Relaxed structures: amorphous SiO2/HfO2 with an oxide layer of 50% La and 50% Yb

Each slab has the added oxide between SiO2 below and HfO2 above. Learned potentials melted, quenched and relaxed it. DFT then relaxed only its middle, for up to 12 steps.

A slab (Hf24La4O108Si24Yb4), relaxed in r2SCAN:
164
Lattice="10.5 0 0 0 10.5 0 0 0 29" pbc="T T F"
O 7.371 4.934 5.183
O 4.651 5.591 5.155
O 1.428 1.684 5.43
O 9.384 2.866 5.425
O 2.756 3.813 5.391
O 6.246 7.569 5.37
O 9.777 0.232 5.695
Si 6.162 5.963 5.672
O 4.251 1.66 5.857
Si 10.389 1.69 5.999
O 6.855 2.518 6.035
Si 8.045 3.649 6.011
Si 3.29 5.213 5.974
O 2.093 6.323 5.986
O 6.211 10.37 5.996
Si 2.782 2.344 6.079
O 8.3 8.687 6.143
O 0.492 8.458 6.333
Si 6.706 8.83 6.316
Si 5.757 1.38 6.47
Si 9.676 9.382 6.579
Si 1.117 7.121 7.025
O 6.214 5.723 7.278
O 8.59 4.231 7.451
O 3.717 4.89 7.504
O 10.267 6.33 7.511
O 10.495 1.789 7.63
O 2.528 2.356 7.698
O 6.161 8.542 7.813
O 5.701 1.542 8.083
O 9.468 9.701 8.149
O 0.676 4.146 8.315
Si 9.78 4.975 8.277
Si 5.046 5.304 8.309
O 2.06 7.514 8.296
Si 1.121 2.605 8.472
O 3.886 9.159 8.612
O 1.456 9.996 8.691
Si 5.196 8.345 9.072
Si 2.42 8.815 9.128
O 5.289 3.964 9.243
O 4.951 6.707 9.239
Si 0.069 0.079 9.254
Si 5.973 2.455 9.399
O 7.531 2.837 9.611
O 9.056 5.182 9.687
O 0.768 1.646 9.767
O 5.563 9.229 10.431
Si 8.337 3.928 10.517
O 2.352 8.289 10.646
O 5.544 1.523 10.69
O 10.19 9.995 10.729
O 3.276 0.402 10.863
Si 4.825 0.054 11.136
O 9.495 3.195 11.275
O 10.463 6.972 11.285
O 7.365 4.861 11.438
Si 1.384 7.533 11.685
Yb 8.611 6.596 12.163
O 2.268 6.381 12.412
Si 10.281 9.865 12.377
La 2.54 1.723 12.542
O 1.066 8.775 12.799
O 4.815 10.35 12.785
O 1.194 3.821 12.926
O 3.674 4.099 12.883
O 8.934 9.161 12.91
O 0.293 0.835 12.958
O 6.697 6.803 13.142
O 7.456 2.347 13.194
La 5.984 4.25 13.219
Yb 9.737 2.857 13.266
Si 2.311 4.951 13.252
O 8.846 4.888 13.706
Si 6.111 6.902 14.635
Si 7.352 1.753 14.691
O 9.647 7.113 14.653
O 3.163 0.95 14.816
O 2.127 5.647 14.764
O 4.842 5.937 14.762
Hf 4.63 10.03 14.778
O 6.458 0.442 14.942
O 8.857 1.182 15.032
Si 8.844 5.775 15.046
Yb 1.383 7.919 14.985
O 5.982 8.416 15.122
O 0.208 9.629 15.223
La 8.317 9.235 15.256
O 0.119 2.941 15.389
O 7.291 6.082 15.496
O 6.825 3.013 15.552
O 3.323 8.691 15.639
O 3.645 3.407 15.822
Hf 0.239 0.921 15.959
Hf 3.577 5.282 16.257
O 9.381 5.163 16.49
Hf 3.3 1.74 16.796
O 4.713 0.163 17.028
O 0.657 7.573 17.118
Hf 0.381 3.77 17.174
O 1.97 10.292 17.237
O 1.404 2.099 17.323
O 9.538 0.211 17.443
O 8.057 7.884 17.424
La 7.194 4.071 17.55
O 1.909 4.987 17.484
O 5.24 5.163 17.45
O 3.477 6.954 17.662
Hf 3.643 9.033 17.827
Hf 9.597 6.776 17.921
O 9.44 2.978 18.297
O 4.266 2.475 18.359
Hf 0.59 9.493 18.478
O 5.448 8.265 18.696
O 6.991 2.233 18.836
Hf 5.106 6.354 19.03
Hf 5.287 1.078 19.144
Hf 8.776 1.311 19.131
Hf 1.909 6.405 19.051
O 2.137 8.404 19.134
O 0.04 5.554 19.274
O 9.752 8.212 19.29
O 7.032 5.882 19.441
Yb 7.573 8.26 19.492
O 3.772 10.355 19.539
O 7.151 10.387 19.618
O 3.468 5.415 19.739
O 10.465 0.331 19.757
O 1.725 1.427 21.292
O 5.219 1.425 21.286
O 8.728 1.428 21.285
O 1.725 6.675 21.289
O 5.223 6.676 21.289
O 8.726 6.679 21.286
O 1.723 4.153 21.482
O 5.22 4.154 21.478
O 8.722 4.156 21.479
O 1.726 9.402 21.48
O 5.221 9.404 21.485
O 8.725 9.408 21.48
Hf 3.473 0.022 21.778
Hf 6.973 0.021 21.771
Hf 10.476 0.024 21.773
Hf 3.472 5.274 21.774
Hf 6.972 5.273 21.772
Hf 10.472 5.273 21.772
Hf 1.722 2.689 22.874
Hf 5.221 2.688 22.867
Hf 8.722 2.687 22.867
Hf 1.723 7.938 22.872
Hf 5.223 7.937 22.873
Hf 8.724 7.94 22.869
O 3.474 1.399 23.247
O 6.974 1.398 23.237
O 10.473 1.398 23.244
O 3.472 6.648 23.244
O 6.974 6.649 23.241
O 10.473 6.65 23.24
O 3.473 3.84 23.3
O 6.97 3.837 23.294
O 10.47 3.839 23.298
O 3.471 9.089 23.304
O 6.973 9.089 23.297
O 10.473 9.091 23.298

A slab (Hf24La4O108Si24Yb4), relaxed in r2SCAN:
164
Lattice="10.5 0 0 0 10.5 0 0 0 29" pbc="T T F"
O 0.847 8.879 5.031
O 0.932 1.259 5.247
O 0.265 6.257 5.358
O 2.784 7.264 5.374
Si 1.23 7.497 5.801
Si 0.783 10.255 5.882
O 1.045 3.868 5.952
O 8.918 4.305 6.02
O 5.348 8.243 5.984
O 4.71 5.647 6.111
Si 4.135 7.156 6.23
Si 10.377 4.962 6.265
Si 1.398 2.364 6.376
O 9.794 10.191 6.479
O 8.168 1.87 6.602
O 2.973 2.084 6.677
O 4.761 0.127 6.768
O 6.418 3.913 6.798
O 2.071 10.156 6.901
Si 7.937 3.423 6.975
O 7.31 9.97 6.983
Si 5.804 9.42 7.052
Si 8.584 0.428 7.226
Si 3.33 0.616 7.307
Si 5.347 4.935 7.427
O 1.03 7.616 7.431
O 0.608 2.029 7.757
O 10.328 5.417 7.827
O 3.703 7.353 7.789
O 4.253 4.157 8.336
O 5.888 6.121 8.449
O 8.192 3.64 8.549
Si 0.256 6.779 8.596
O 5.713 8.797 8.555
O 9.165 0.664 8.748
Si 4.938 7.411 8.846
O 3.46 0.611 8.915
O 9.301 7.391 9.132
Si 10.477 1.554 9.155
Si 4.509 3.502 9.815
O 5.339 2.131 9.891
O 1.003 0.639 9.952
O 10.148 2.851 10.039
Si 8.732 3.636 10.077
O 0.702 6.427 10.14
Si 2.54 0.342 10.26
O 2.974 3.423 10.422
O 4.489 7.374 10.357
Si 9.572 6.598 10.567
O 2.647 9.269 10.552
O 8.884 5.132 10.672
O 5.292 4.594 10.796
Yb 6.041 0.368 10.866
O 7.806 2.733 11.069
Si 3.725 8.381 11.372
O 3.058 1.195 11.567
O 9.155 7.438 11.845
Si 2.799 2.8 11.918
O 4.827 9.427 11.948
O 7.585 9.633 11.936
O 2.846 7.321 12.235
Si 5.262 4.577 12.406
Si 8.908 8.91 12.529
O 6.266 1.375 12.68
Si 7.393 2.573 12.655
O 10.238 9.777 12.664
O 3.961 3.64 12.809
O 1.538 3.031 12.856
O 6.597 3.942 13.07
O 5.197 6.058 13.086
O 8.603 2.249 13.62
Si 2.033 7.17 13.609
O 0.772 6.198 13.79
La 6.345 9.903 14.143
O 8.594 8.554 14.161
O 1.973 8.691 14.161
Yb 1.899 4.306 14.457
Si 4.707 6.718 14.491
O 3.102 6.271 14.597
O 4.574 8.339 14.564
Yb 0.067 9.633 14.734
Yb 8.956 2.486 15.642
O 3.471 3.363 15.566
La 9.196 6.311 15.559
O 5.61 6.293 15.72
O 8.126 4.413 15.786
O 4.377 0.201 15.915
Hf 2.999 9.026 15.921
O 9.801 0.575 16.04
O 0.522 3.867 16.034
O 1.785 0.272 16.063
O 6.93 1.824 16.145
O 0.965 8.151 16.376
O 6.705 9.368 16.43
Hf 3.186 1.718 16.473
La 6.048 4.15 16.728
O 7.722 6.756 17.167
O 3.791 7.908 17.286
Hf 6.125 0.513 17.419
Hf 5.937 7.755 17.556
Hf 0.344 0.514 17.751
O 4.633 2.099 17.877
O 9.803 2.357 17.892
O 10.39 5.918 17.877
O 9.729 9.333 18.013
O 1.927 2.012 18.149
Hf 0.584 4.034 18.091
O 5.364 5.868 18.338
Hf 0.655 7.814 18.359
O 5.134 9.59 18.438
O 1.8 9.697 18.531
O 7.372 3.663 18.77
O 2.392 4.403 18.851
O 7.475 0.658 18.957
O 7.146 8.101 19.229
La 8.128 5.888 19.296
O 2.238 7.292 19.413
Hf 8.595 2.357 19.529
Hf 3.467 2.489 19.539
Hf 3.736 5.874 19.512
Hf 3.515 9.187 19.503
Hf 8.525 9.418 19.592
O 9.938 3.973 19.909
O 9.892 0.64 19.972
O 9.822 7.748 20.001
O 4.039 0.652 20.083
O 4.581 4.043 20.1
O 4.636 7.61 20.125
O 3.386 2.373 21.661
O 8.633 2.371 21.658
O 3.381 5.864 21.663
O 8.631 5.864 21.665
O 3.385 9.363 21.665
O 8.633 9.361 21.663
O 0.659 2.367 21.858
O 5.91 2.366 21.853
O 0.656 5.866 21.866
O 5.908 5.865 21.86
O 0.659 9.364 21.861
O 5.909 9.364 21.858
Hf 4.797 0.616 22.147
Hf 10.047 0.616 22.145
Hf 4.793 4.115 22.146
Hf 4.794 7.613 22.147
Hf 10.044 4.115 22.15
Hf 10.044 7.615 22.153
Hf 2.131 2.366 23.245
Hf 7.381 2.366 23.242
Hf 2.13 5.864 23.25
Hf 7.379 5.864 23.248
Hf 2.13 9.364 23.248
Hf 7.379 9.364 23.246
O 3.424 0.618 23.617
O 8.673 0.618 23.612
O 3.422 4.115 23.62
O 8.673 4.114 23.622
O 3.421 7.614 23.618
O 8.671 7.615 23.623
O 0.984 0.616 23.671
O 6.234 0.617 23.671
O 0.981 4.114 23.677
O 6.231 4.114 23.671
O 0.981 7.617 23.681
O 6.231 7.616 23.674
